Relaxed point defects in Li4Ta3NbO12 (R3)

Each is one defect in a periodic cell, named by the atoms that it adds and removes. Nearby atoms may have rearranged, and its site needn't be the most stable one. Unless it was free, the lattice is the bulk crystal's, which may come from another functional.

Y in place of one Ta atom (Li16Nb4O48Ta11Y, charge +4), loosely relaxed in r2SCAN:
80
Lattice="-10.2727 0 0 -5.1364 -8.8964 0 -5.1364 -2.9655 9.2128" pbc="T T T"
O -14.298 -7.207 0.502
O -6.737 -6.084 0.462
O -4.471 -4.372 0.541
O -9.471 -4.156 0.504
O -9.297 -1.5 0.52
O -6.715 -2.707 0.584
O -11.846 -2.645 0.563
O -4.249 -1.679 0.572
O -8.795 -7.783 0.697
O -11.954 -8.697 0.783
O -7.53 -8.571 0.75
Y -10.053 -5.952 1.438
Ta -5.11 -5.908 1.477
O -11.959 -7.515 1.65
Ta -7.815 -1.586 1.671
Ta -2.704 -1.589 1.661
Li -5.221 -2.992 2.15
Li -10.371 -2.978 2.162
Li -7.663 -7.495 2.557
O -11.256 -4.639 2.738
O -11.009 -7.533 2.772
O -5.739 -7.364 2.808
O -6.095 -4.653 2.797
O -11.314 -1.291 2.824
O -13.761 -9.144 2.935
O -13.875 -5.729 2.864
O -8.441 -2.957 2.85
O -3.316 -2.934 2.87
O -6.167 -1.374 2.942
O -8.631 -9.159 3.01
O -8.655 -5.864 3.02
Li -13.063 -7.409 3.278
Ta -15.462 -8.9 3.812
Ta -12.785 -4.46 3.795
Ta -7.669 -4.484 3.836
Ta -10.25 -9.131 4.011
Li -5.091 -5.927 4.433
Li -17.947 -10.353 4.615
Li -12.917 -10.331 4.6
Li -10.192 -5.881 4.567
O -14.414 -7.572 5.043
O -12.144 -5.911 5.063
O -14.406 -4.33 5.148
O -6.8 -3.123 5.118
O -14.822 -10.265 5.214
O -16.961 -8.674 5.178
O -11.846 -8.732 5.218
O -9.37 -7.612 5.156
O -7 -5.83 5.199
O -9.266 -4.245 5.183
O -11.916 -3.159 5.164
O -9.573 -10.387 5.257
Ta -12.86 -7.341 6.128
Ta -7.721 -7.341 6.101
Ta -5.201 -3.129 6.097
Ta -10.251 -2.949 6.113
Li -12.784 -4.437 6.707
Li -15.487 -8.861 6.761
Li -10.262 -8.795 6.877
Li -7.74 -4.427 6.892
O -13.774 -6.025 7.335
O -8.342 -8.827 7.447
O -8.661 -6.107 7.44
O -13.771 -2.9 7.396
O -8.645 -2.75 7.405
O -11.049 -10.548 7.469
O -13.613 -8.756 7.467
O -16.479 -7.234 7.548
O -11.342 -7.226 7.499
O -10.935 -4.292 7.5
O -5.825 -4.283 7.515
O -16.246 -10.469 7.709
Nb -12.736 -10.241 8.214
Nb -18.088 -10.426 8.267
Nb -15.356 -5.929 8.436
Nb -10.323 -5.878 8.419
Li -7.801 -7.048 8.964
Li -10.133 -3.032 8.982
Li -12.746 -7.31 9.133
Li -15.328 -2.929 9.06

Y in place of one Ta atom (Li16Nb4O48Ta11Y, charge -1, atomic moments summing to 0.9 μB), loosely relaxed in r2SCAN:
80
Lattice="-10.2727 0 0 -5.1364 -8.8964 0 -5.1364 -2.9655 9.2128" pbc="T T T"
O -7.029 -8.868 0.591
O -14.432 -7.256 0.596
O -9.269 -7.285 0.609
O -11.903 -6.122 0.629
O -6.812 -6.099 0.645
O -9.614 -4.407 0.624
O -4.487 -4.393 0.599
O -6.709 -2.806 0.591
O -9.354 -1.661 0.61
O -4.221 -1.674 0.603
O -12.151 -8.826 0.655
O -11.873 -2.855 0.661
Ta -5.138 -5.936 1.536
Ta -7.711 -1.476 1.538
Ta -2.575 -1.466 1.539
Ta -10.237 -5.958 1.573
Li -12.79 -7.423 2.182
Li -7.704 -7.369 2.211
Li -10.26 -2.975 2.168
Li -5.158 -2.959 2.173
O -8.623 -9.049 2.825
O -13.775 -5.778 2.805
O -8.37 -2.929 2.832
O -13.765 -9.107 2.905
O -5.764 -7.354 2.909
O -10.925 -7.312 2.939
O -8.706 -5.782 2.909
O -11.142 -4.613 2.903
O -6.006 -4.637 2.943
O -3.28 -2.906 2.947
O -11.295 -1.342 2.906
O -6.134 -1.33 2.905
Ta -15.418 -8.916 3.842
Ta -12.81 -4.454 3.765
Ta -10.237 -8.924 3.855
Ta -7.688 -4.396 3.864
Li -5.18 -6.029 4.48
Li -10.268 -5.93 4.463
Li -7.734 -1.469 4.503
Li -2.558 -1.462 4.525
O -14.782 -10.336 5.186
O -9.508 -10.118 5.163
O -16.987 -8.724 5.173
O -11.864 -8.709 5.188
O -14.51 -7.639 5.196
O -9.369 -7.523 5.195
O -12.236 -5.861 5.203
O -7.044 -5.872 5.211
O -14.282 -4.636 5.195
O -9.36 -4.33 5.166
O -11.962 -3.164 5.203
O -7.027 -3.147 5.168
Ta -7.728 -7.403 6.125
Ta -10.298 -2.988 6.118
Y -5.135 -2.959 6.128
Ta -12.886 -7.447 6.171
Li -15.436 -8.905 6.829
Li -10.239 -8.872 6.8
Li -7.717 -4.436 6.793
Li -12.81 -4.461 6.881
O -16.292 -10.566 7.487
O -13.532 -8.824 7.501
O -8.356 -8.813 7.507
O -16.417 -7.295 7.492
O -11.282 -7.259 7.478
O -13.754 -6.125 7.5
O -8.608 -6.112 7.494
O -10.924 -4.374 7.511
O -8.709 -2.82 7.474
O -11.171 -10.444 7.597
O -5.906 -4.443 7.624
O -13.727 -2.882 7.61
Nb -17.955 -10.374 8.44
Nb -12.844 -10.395 8.433
Nb -15.442 -5.946 8.446
Nb -10.268 -5.939 8.432
Li -5.119 -2.966 9.134
Li -17.97 -7.449 9.165
Li -12.862 -7.404 9.199
Li -10.276 -2.963 9.163

Y in place of one Ta atom (Li16Nb4O48Ta11Y, charge +1, atomic moments summing to 0.9 μB), loosely relaxed in r2SCAN:
80
Lattice="-10.2727 0 0 -5.1364 -8.8964 0 -5.1364 -2.9655 9.2128" pbc="T T T"
O -9.645 -7.388 0.267
O -14.394 -7.22 0.592
O -6.813 -6.131 0.619
O -4.477 -4.394 0.6
O -9.519 -4.156 0.59
O -6.734 -2.766 0.588
O -11.881 -2.721 0.608
O -4.271 -1.688 0.627
O -9.362 -1.528 0.633
O -12.171 -8.763 0.668
O -7.239 -8.744 0.652
Ta -5.158 -5.898 1.565
Ta -7.726 -1.472 1.589
Ta -2.647 -1.473 1.59
Y -10.195 -5.818 1.808
Li -5.164 -2.923 2.228
Li -10.296 -2.839 2.196
Li -7.55 -7.514 2.367
Li -12.89 -7.495 2.574
O -13.759 -5.77 2.822
O -8.66 -9.051 2.939
O -5.701 -7.345 2.924
O -5.993 -4.627 2.916
O -8.338 -2.947 2.876
O -3.299 -2.862 2.932
O -11.323 -1.266 2.898
O -6.153 -1.327 2.934
O -13.761 -9.133 2.96
O -8.447 -5.918 2.982
O -11.244 -4.382 2.96
O -11.032 -7.384 3.106
Ta -12.876 -4.402 3.843
Ta -15.425 -8.913 3.89
Ta -10.298 -8.916 3.913
Ta -7.663 -4.463 3.854
Li -7.705 -1.465 4.529
Li -7.74 -10.366 4.606
Li -15.413 -5.968 4.565
Li -10.316 -6.034 4.799
O -9.287 -4.385 5.13
O -14.743 -10.369 5.155
O -16.97 -8.733 5.227
O -14.51 -7.628 5.226
O -12.229 -5.876 5.193
O -14.454 -4.314 5.184
O -11.949 -3.18 5.233
O -6.829 -3.152 5.208
O -9.632 -10.338 5.28
O -11.867 -8.774 5.273
O -9.351 -7.667 5.325
O -7.008 -5.856 5.272
Ta -10.224 -3.026 6.064
Ta -5.19 -3.03 6.131
Ta -12.868 -7.409 6.154
Ta -7.67 -7.395 6.182
Li -10.231 -8.885 6.813
Li -12.793 -4.472 6.752
Li -7.655 -4.483 6.906
Li -15.433 -8.864 6.959
O -16.49 -10.689 7.261
O -13.731 -6.065 7.449
O -8.687 -2.803 7.398
O -11.143 -10.534 7.513
O -13.518 -8.801 7.55
O -11.292 -7.28 7.505
O -16.413 -7.199 7.538
O -8.62 -6.12 7.521
O -10.896 -4.39 7.488
O -13.835 -2.887 7.472
O -5.792 -4.282 7.564
O -8.21 -8.803 7.678
Nb -12.796 -10.375 8.375
Nb -18.084 -10.527 8.455
Nb -10.312 -5.951 8.45
Nb -15.332 -5.925 8.5
O -15.825 -9.522 8.899
Li -7.803 -7.148 8.998
Li -12.842 -7.388 9.149
Li -10.384 -3.184 9.116
Li -5.274 -2.99 9.198

Y in place of one Ta atom (Li16Nb4O48Ta11Y, charge +3, atomic moments summing to 0.9 μB), loosely relaxed in r2SCAN:
80
Lattice="-10.2727 0 0 -5.1364 -8.8964 0 -5.1364 -2.9655 9.2128" pbc="T T T"
O -14.413 -7.229 0.487
O -6.79 -6.06 0.496
O -9.545 -4.211 0.535
O -11.906 -8.873 0.593
O -4.477 -4.376 0.552
O -11.866 -2.658 0.579
O -6.729 -2.718 0.58
O -4.251 -1.693 0.593
O -9.331 -1.539 0.553
O -8.84 -7.803 0.71
O -7.556 -8.561 0.788
O -11.886 -7.511 1.028
Ta -5.146 -5.912 1.472
Y -10.108 -6.015 1.56
Ta -7.817 -1.586 1.661
Ta -2.707 -1.595 1.68
Li -10.365 -2.982 2.159
Li -5.212 -2.976 2.151
Li -7.645 -7.51 2.56
Li -12.888 -7.397 2.746
O -5.744 -7.328 2.849
O -13.843 -5.743 2.835
O -11.238 -4.602 2.812
O -6.073 -4.628 2.828
O -11.299 -1.25 2.806
O -13.747 -9.081 2.876
O -8.417 -2.942 2.866
O -3.318 -2.936 2.893
O -6.168 -1.302 2.921
O -8.633 -9.169 3.047
O -8.588 -5.881 3.033
O -10.96 -7.392 3.136
Ta -15.425 -8.877 3.807
Ta -12.804 -4.481 3.818
Ta -7.662 -4.482 3.864
Ta -10.273 -9.018 3.997
Li -5.096 -5.929 4.441
Li -12.88 -10.338 4.617
Li -7.724 -10.326 4.642
Li -10.22 -5.917 4.589
O -14.464 -7.577 5.114
O -12.16 -5.866 5.146
O -6.789 -3.112 5.137
O -14.788 -10.277 5.161
O -16.959 -8.666 5.172
O -6.983 -5.815 5.23
O -14.409 -4.326 5.163
O -9.266 -4.246 5.172
O -11.932 -3.134 5.159
O -9.6 -10.342 5.315
O -11.86 -8.782 5.303
O -9.358 -7.615 5.251
Ta -12.866 -7.357 6.115
Ta -7.686 -7.337 6.13
Ta -5.176 -3.083 6.105
Ta -10.275 -2.934 6.09
Li -15.471 -8.852 6.747
Li -12.798 -4.448 6.747
Li -10.257 -8.842 6.838
Li -7.716 -4.41 6.91
O -13.759 -6.056 7.395
O -8.66 -2.742 7.409
O -11.081 -10.566 7.516
O -16.289 -10.504 7.542
O -13.626 -8.754 7.489
O -8.329 -8.799 7.505
O -11.334 -7.242 7.502
O -8.635 -6.093 7.473
O -10.905 -4.325 7.468
O -5.806 -4.292 7.523
O -13.788 -2.894 7.453
O -16.47 -7.253 7.554
Nb -12.765 -10.243 8.242
Nb -18.065 -10.4 8.306
Nb -10.321 -5.901 8.409
Nb -15.359 -5.941 8.456
Li -10.109 -3.072 8.94
Li -7.814 -7.062 8.983
Li -15.304 -2.96 8.991
Li -12.816 -7.315 9.118

Ru in place of one Nb atom (Li16Nb3O48RuTa12, charge -3), loosely relaxed in r2SCAN:
80
Lattice="-10.2727 0 0 -5.1364 -8.8964 0 -5.1364 -2.9655 9.2128" pbc="T T T"
O -12.169 -8.83 0.629
O -7.033 -8.835 0.61
O -14.409 -7.301 0.615
O -9.313 -7.281 0.6
O -11.928 -6.087 0.605
O -6.808 -6.131 0.621
O -4.538 -4.484 0.591
O -9.579 -4.414 0.608
O -11.835 -2.829 0.618
O -6.761 -2.748 0.601
O -9.382 -1.664 0.61
O -4.132 -1.681 0.601
Ta -10.277 -5.929 1.54
Ta -5.122 -5.942 1.582
Ta -7.721 -1.483 1.564
Ta -2.564 -1.479 1.58
Li -5.142 -2.972 2.082
Li -12.859 -7.441 2.238
Li -7.668 -7.418 2.235
Li -10.282 -2.932 2.243
O -13.756 -9.089 2.928
O -8.62 -9.087 2.905
O -10.92 -7.362 2.904
O -5.802 -7.376 2.923
O -13.836 -5.774 2.897
O -8.703 -5.778 2.897
O -11.188 -4.646 2.898
O -6.059 -4.638 2.896
O -8.353 -2.915 2.906
O -3.232 -2.925 2.898
O -11.264 -1.333 2.926
O -6.116 -1.336 2.896
Ta -15.406 -8.896 3.944
Ta -10.279 -8.902 3.859
Ta -7.71 -4.454 3.861
Ta -12.83 -4.442 3.87
Li -7.663 -10.339 4.533
Li -15.392 -5.975 4.53
Li -7.757 -1.467 4.521
Li -10.277 -5.933 4.591
O -14.752 -10.331 5.209
O -9.603 -10.343 5.198
O -16.974 -8.753 5.226
O -11.834 -8.775 5.174
O -14.502 -7.609 5.214
O -9.354 -7.63 5.182
O -12.217 -5.876 5.174
O -7.018 -5.862 5.173
O -14.434 -4.294 5.188
O -9.254 -4.286 5.175
O -11.955 -3.157 5.179
O -6.78 -3.142 5.192
Ta -5.141 -2.964 6.144
Ta -12.764 -7.434 6.216
Ta -7.733 -7.332 6.2
Ta -10.318 -3.025 6.215
Li -15.412 -8.895 6.768
Li -10.262 -8.817 6.865
Li -12.78 -4.491 6.868
Li -7.77 -4.469 6.889
O -11.339 -7.252 7.43
O -8.571 -6.181 7.438
O -10.886 -4.353 7.428
O -16.32 -10.554 7.502
O -11.162 -10.558 7.497
O -13.528 -8.851 7.503
O -8.368 -8.867 7.493
O -16.385 -7.288 7.501
O -13.782 -6.105 7.473
O -5.813 -4.381 7.505
O -13.835 -2.844 7.497
O -8.679 -2.803 7.481
Nb -17.987 -10.381 8.455
Nb -12.828 -10.375 8.468
Nb -15.415 -5.933 8.459
Ru -10.273 -5.933 8.586
Li -12.723 -7.371 9.135
Li -7.814 -7.33 9.114
Li -10.285 -3.082 9.134
Li -5.141 -2.967 9.195

Ru in place of one Nb atom (Li16Nb3O48RuTa12, charge -1, atomic moments summing to 1.9 μB), loosely relaxed in r2SCAN:
80
Lattice="-10.2727 0 0 -5.1364 -8.8964 0 -5.1364 -2.9655 9.2128" pbc="T T T"
O -12.174 -8.841 0.623
O -7.039 -8.844 0.613
O -14.414 -7.281 0.615
O -9.297 -7.271 0.602
O -11.926 -6.107 0.61
O -6.803 -6.131 0.626
O -9.598 -4.408 0.608
O -4.512 -4.444 0.579
O -11.841 -2.813 0.617
O -6.685 -2.775 0.56
O -9.349 -1.675 0.611
O -4.187 -1.677 0.596
Ta -10.275 -5.933 1.548
Ta -5.135 -5.941 1.558
Ta -7.699 -1.477 1.551
Ta -2.566 -1.482 1.563
Li -12.849 -7.419 2.229
Li -7.682 -7.417 2.222
Li -5.121 -2.976 2.172
Li -10.272 -2.949 2.23
O -13.756 -9.115 2.907
O -8.63 -9.093 2.897
O -10.921 -7.365 2.911
O -5.78 -7.369 2.926
O -13.842 -5.764 2.887
O -8.701 -5.779 2.907
O -11.191 -4.645 2.9
O -6.053 -4.646 2.901
O -8.335 -2.925 2.889
O -3.226 -2.914 2.905
O -11.279 -1.319 2.919
O -6.124 -1.339 2.895
Ta -10.28 -8.906 3.85
Ta -15.394 -8.9 3.901
Ta -7.7 -4.456 3.851
Ta -12.838 -4.445 3.854
Li -15.397 -5.962 4.544
Li -10.282 -5.93 4.546
Li -7.743 -1.485 4.548
Li -2.549 -1.466 4.535
O -14.785 -10.34 5.219
O -9.613 -10.333 5.201
O -11.834 -8.761 5.194
O -16.99 -8.716 5.215
O -14.48 -7.627 5.212
O -9.362 -7.62 5.193
O -12.211 -5.877 5.17
O -7.055 -5.867 5.22
O -14.422 -4.292 5.192
O -9.264 -4.289 5.183
O -11.945 -3.165 5.194
O -6.785 -3.158 5.198
Ta -5.139 -2.965 6.144
Ta -12.774 -7.41 6.185
Ta -7.743 -7.386 6.172
Ta -10.302 -3.032 6.192
Li -15.402 -8.894 6.798
Li -10.275 -8.855 6.87
Li -12.807 -4.473 6.853
Li -7.736 -4.455 6.872
O -11.299 -7.232 7.449
O -16.322 -10.568 7.5
O -11.169 -10.568 7.5
O -13.5 -8.832 7.51
O -8.372 -8.846 7.504
O -16.428 -7.267 7.508
O -13.77 -6.117 7.483
O -8.656 -6.143 7.496
O -10.916 -4.372 7.47
O -5.799 -4.382 7.51
O -13.839 -2.83 7.499
O -8.687 -2.81 7.486
Nb -17.98 -10.381 8.447
Nb -15.41 -5.937 8.446
Nb -12.836 -10.381 8.452
Ru -10.251 -5.924 8.542
Li -12.778 -7.401 9.143
Li -10.277 -3.01 9.14
Li -7.751 -7.376 9.158
Li -5.138 -2.969 9.174

Ru in place of one Nb atom (Li16Nb3O48RuTa12, charge +3), loosely relaxed in r2SCAN:
80
Lattice="-10.2727 0 0 -5.1364 -8.8964 0 -5.1364 -2.9655 9.2128" pbc="T T T"
O -4.558 -4.367 0.516
O -6.653 -2.776 0.511
O -4.222 -1.754 0.525
O -12.168 -8.894 0.567
O -7.064 -8.854 0.619
O -14.412 -7.24 0.61
O -9.254 -7.245 0.619
O -11.921 -6.166 0.626
O -6.766 -6.083 0.558
O -9.652 -4.396 0.624
O -11.891 -2.825 0.574
O -9.344 -1.697 0.608
Ta -5.175 -5.988 1.6
Ta -10.277 -5.939 1.571
Ta -7.733 -1.456 1.585
Ta -2.556 -1.493 1.568
Li -7.787 -7.446 2.219
Li -12.818 -7.349 2.208
Li -10.247 -3.021 2.205
Li -5.128 -2.969 2.411
O -13.765 -9.076 2.855
O -8.656 -9.126 2.883
O -10.928 -7.362 2.929
O -5.818 -7.373 2.87
O -8.708 -5.793 2.923
O -13.85 -5.741 2.878
O -11.186 -4.658 2.926
O -6.062 -4.651 2.895
O -8.325 -2.93 2.888
O -3.199 -2.912 2.916
O -11.256 -1.344 2.859
O -6.138 -1.33 2.891
Ta -15.416 -8.918 3.802
Ta -10.289 -8.891 3.858
Ta -12.828 -4.46 3.861
Ta -7.718 -4.471 3.858
Li -10.28 -5.934 4.556
Li -5.153 -5.885 4.589
Li -7.659 -1.514 4.586
Li -2.62 -1.531 4.551
O -14.743 -10.32 5.164
O -9.635 -10.323 5.215
O -16.986 -8.77 5.153
O -11.843 -8.736 5.227
O -14.519 -7.604 5.158
O -7.08 -5.885 5.245
O -14.4 -4.298 5.207
O -9.275 -4.302 5.239
O -11.917 -3.192 5.247
O -6.795 -3.185 5.21
O -9.375 -7.62 5.253
O -12.185 -5.879 5.256
Ta -7.671 -7.48 6.116
Ta -12.92 -7.431 6.113
Ta -5.141 -2.975 6.137
Ta -10.253 -2.913 6.12
Li -10.233 -8.96 6.808
Li -12.903 -4.467 6.816
Li -7.687 -4.404 6.809
Li -15.41 -8.907 6.937
O -16.317 -10.62 7.491
O -11.188 -10.595 7.5
O -13.461 -8.821 7.497
O -8.35 -8.796 7.537
O -16.452 -7.259 7.489
O -11.186 -7.155 7.545
O -13.724 -6.171 7.523
O -5.788 -4.393 7.509
O -13.856 -2.819 7.505
O -8.753 -2.843 7.526
O -8.783 -6.117 7.557
O -10.864 -4.547 7.578
Nb -17.986 -10.396 8.45
Nb -12.837 -10.399 8.447
Nb -15.418 -5.931 8.445
Ru -10.287 -5.965 8.553
Li -5.142 -2.973 9.125
Li -15.384 -11.816 9.208
Li -17.937 -7.476 9.201
Li -12.932 -7.442 9.192

Ru in place of one Nb atom (Li16Nb3O48RuTa12, charge -2, atomic moments summing to 1 μB), loosely relaxed in r2SCAN:
80
Lattice="-10.2727 0 0 -5.1364 -8.8964 0 -5.1364 -2.9655 9.2128" pbc="T T T"
O -12.17 -8.836 0.627
O -7.042 -8.847 0.608
O -14.412 -7.301 0.614
O -9.306 -7.276 0.599
O -11.928 -6.098 0.608
O -6.801 -6.137 0.625
O -4.499 -4.48 0.597
O -9.592 -4.41 0.609
O -11.84 -2.817 0.616
O -6.73 -2.766 0.576
O -9.368 -1.667 0.615
O -4.18 -1.689 0.605
Ta -10.277 -5.932 1.544
Ta -5.124 -5.946 1.569
Ta -7.712 -1.482 1.554
Ta -2.563 -1.485 1.57
Li -5.134 -2.982 2.126
Li -12.854 -7.436 2.232
Li -7.671 -7.415 2.233
Li -10.278 -2.938 2.243
O -13.761 -9.103 2.916
O -8.628 -9.091 2.897
O -10.92 -7.364 2.907
O -5.791 -7.376 2.928
O -13.838 -5.779 2.901
O -8.703 -5.778 2.897
O -11.192 -4.645 2.896
O -6.055 -4.646 2.896
O -8.341 -2.918 2.895
O -3.234 -2.922 2.896
O -11.281 -1.324 2.922
O -6.121 -1.336 2.892
Ta -15.404 -8.9 3.926
Ta -10.279 -8.907 3.853
Ta -7.704 -4.455 3.855
Ta -12.839 -4.443 3.858
Li -7.676 -10.341 4.544
Li -15.395 -5.967 4.54
Li -7.755 -1.478 4.538
Li -10.279 -5.925 4.567
O -14.766 -10.324 5.214
O -9.61 -10.336 5.199
O -11.837 -8.762 5.186
O -16.981 -8.722 5.225
O -14.48 -7.612 5.218
O -9.362 -7.619 5.191
O -12.209 -5.877 5.175
O -7.031 -5.864 5.189
O -14.429 -4.293 5.189
O -9.26 -4.281 5.168
O -11.954 -3.153 5.174
O -6.781 -3.148 5.193
Ta -5.14 -2.965 6.145
Ta -12.769 -7.42 6.198
Ta -7.748 -7.346 6.187
Ta -10.321 -3.033 6.197
Li -15.408 -8.896 6.783
Li -10.267 -8.838 6.89
Li -12.792 -4.476 6.866
Li -7.755 -4.461 6.883
O -10.907 -4.348 7.429
O -16.322 -10.554 7.497
O -11.17 -10.565 7.498
O -8.371 -8.858 7.496
O -13.511 -8.838 7.509
O -16.396 -7.278 7.503
O -11.311 -7.241 7.456
O -8.586 -6.157 7.473
O -13.766 -6.105 7.482
O -5.803 -4.383 7.506
O -13.838 -2.835 7.495
O -8.685 -2.808 7.482
Nb -17.982 -10.379 8.45
Nb -15.407 -5.941 8.447
Nb -12.839 -10.378 8.456
Ru -10.259 -5.936 8.565
Li -7.777 -7.356 9.124
Li -10.288 -3.058 9.126
Li -12.745 -7.394 9.15
Li -5.142 -2.97 9.188

Ru in place of one Nb atom (Li16Nb3O48RuTa12, atomic moments summing to 2.8 μB), loosely relaxed in r2SCAN:
80
Lattice="-10.2727 0 0 -5.1364 -8.8964 0 -5.1364 -2.9655 9.2128" pbc="T T T"
O -7.047 -8.851 0.616
O -12.18 -8.847 0.619
O -14.42 -7.262 0.608
O -9.288 -7.265 0.602
O -11.925 -6.117 0.61
O -6.792 -6.126 0.618
O -9.609 -4.404 0.611
O -4.514 -4.401 0.562
O -11.849 -2.815 0.612
O -6.695 -2.784 0.557
O -9.354 -1.675 0.613
O -4.205 -1.71 0.56
Ta -10.274 -5.933 1.552
Ta -5.145 -5.934 1.555
Ta -7.705 -1.478 1.554
Ta -2.566 -1.488 1.556
Li -12.842 -7.41 2.222
Li -7.697 -7.418 2.222
Li -10.268 -2.962 2.224
Li -5.132 -2.965 2.2
O -13.765 -9.105 2.904
O -8.639 -9.104 2.883
O -10.922 -7.362 2.914
O -5.775 -7.359 2.913
O -13.841 -5.759 2.884
O -8.701 -5.778 2.908
O -11.192 -4.645 2.906
O -6.052 -4.645 2.897
O -8.336 -2.921 2.893
O -3.22 -2.912 2.904
O -11.28 -1.321 2.907
O -6.133 -1.333 2.898
Ta -10.279 -8.902 3.85
Ta -15.407 -8.898 3.865
Ta -7.699 -4.456 3.851
Ta -12.841 -4.446 3.851
Li -10.274 -5.933 4.539
Li -5.129 -5.945 4.55
Li -2.559 -1.476 4.543
Li -7.72 -1.483 4.551
O -14.774 -10.337 5.211
O -9.617 -10.33 5.201
O -16.981 -8.721 5.202
O -11.833 -8.742 5.212
O -14.475 -7.624 5.208
O -9.359 -7.621 5.197
O -12.195 -5.874 5.197
O -7.059 -5.868 5.224
O -14.414 -4.293 5.194
O -9.269 -4.288 5.189
O -11.93 -3.174 5.216
O -6.788 -3.161 5.2
Ta -5.138 -2.967 6.14
Ta -12.816 -7.402 6.161
Ta -7.729 -7.402 6.159
Ta -10.278 -2.996 6.161
Li -15.401 -8.898 6.82
Li -10.263 -8.87 6.866
Li -12.819 -4.466 6.864
Li -7.721 -4.451 6.861
O -16.316 -10.596 7.501
O -11.176 -10.572 7.5
O -13.479 -8.825 7.51
O -8.36 -8.839 7.505
O -16.431 -7.26 7.504
O -11.259 -7.219 7.501
O -13.755 -6.124 7.492
O -8.668 -6.133 7.503
O -10.898 -4.433 7.507
O -5.794 -4.382 7.51
O -13.843 -2.826 7.502
O -8.703 -2.822 7.497
Nb -17.978 -10.384 8.449
Nb -12.84 -10.385 8.448
Nb -15.41 -5.933 8.446
Ru -10.273 -5.936 8.514
Li -12.81 -7.407 9.158
Li -7.731 -7.395 9.156
Li -10.277 -2.994 9.159
Li -5.138 -2.967 9.165

Ru in place of one Nb atom (Li16Nb3O48RuTa12, charge +2, atomic moments summing to 0.9 μB), loosely relaxed in r2SCAN:
80
Lattice="-10.2727 0 0 -5.1364 -8.8964 0 -5.1364 -2.9655 9.2128" pbc="T T T"
Li -12.83 -4.484 0.002
O -4.53 -4.377 0.55
O -6.641 -2.773 0.529
O -4.221 -1.723 0.529
O -12.167 -8.874 0.58
O -7.058 -8.854 0.612
O -14.413 -7.245 0.604
O -9.27 -7.249 0.608
O -11.923 -6.144 0.624
O -6.788 -6.108 0.6
O -9.634 -4.395 0.619
O -11.875 -2.813 0.577
O -9.333 -1.689 0.607
Ta -10.273 -5.935 1.563
Ta -5.157 -5.941 1.56
Ta -7.71 -1.46 1.573
Ta -2.567 -1.49 1.559
Li -12.824 -7.364 2.212
Li -7.739 -7.417 2.203
Li -10.248 -3.001 2.21
Li -5.121 -2.974 2.316
O -13.753 -9.083 2.868
O -8.643 -9.108 2.883
O -10.922 -7.358 2.925
O -5.792 -7.368 2.885
O -8.706 -5.782 2.922
O -13.848 -5.746 2.882
O -6.058 -4.651 2.903
O -11.186 -4.647 2.915
O -8.323 -2.923 2.889
O -3.204 -2.904 2.913
O -11.258 -1.333 2.864
O -6.128 -1.327 2.893
Ta -15.41 -8.902 3.804
Ta -10.276 -8.889 3.855
Ta -12.832 -4.452 3.852
Ta -7.709 -4.464 3.856
Li -10.278 -5.927 4.548
Li -5.145 -5.899 4.546
Li -2.598 -1.524 4.539
Li -7.676 -1.501 4.567
O -14.755 -10.324 5.177
O -9.622 -10.318 5.212
O -16.987 -8.76 5.158
O -11.833 -8.731 5.222
O -14.507 -7.615 5.176
O -9.37 -7.61 5.246
O -12.192 -5.875 5.221
O -7.076 -5.878 5.246
O -14.402 -4.292 5.202
O -9.27 -4.296 5.236
O -11.918 -3.182 5.234
O -6.79 -3.175 5.21
Ta -7.671 -7.473 6.12
Ta -12.893 -7.413 6.118
Ta -5.133 -2.967 6.135
Ta -10.26 -2.925 6.135
Li -10.24 -8.931 6.83
Li -12.864 -4.464 6.823
Li -7.687 -4.395 6.807
Li -15.391 -8.899 6.894
O -16.314 -10.6 7.496
O -11.174 -10.584 7.502
O -13.448 -8.81 7.504
O -8.351 -8.796 7.53
O -16.449 -7.254 7.491
O -11.195 -7.17 7.524
O -13.73 -6.156 7.513
O -8.779 -6.108 7.539
O -10.911 -4.502 7.544
O -5.782 -4.385 7.509
O -13.844 -2.815 7.501
O -8.731 -2.819 7.511
Nb -12.829 -10.389 8.45
Nb -15.411 -5.929 8.445
Nb -17.982 -10.386 8.45
Ru -10.282 -5.938 8.522
Li -5.137 -2.967 9.138
Li -15.384 -11.822 9.178
Li -12.887 -7.428 9.189
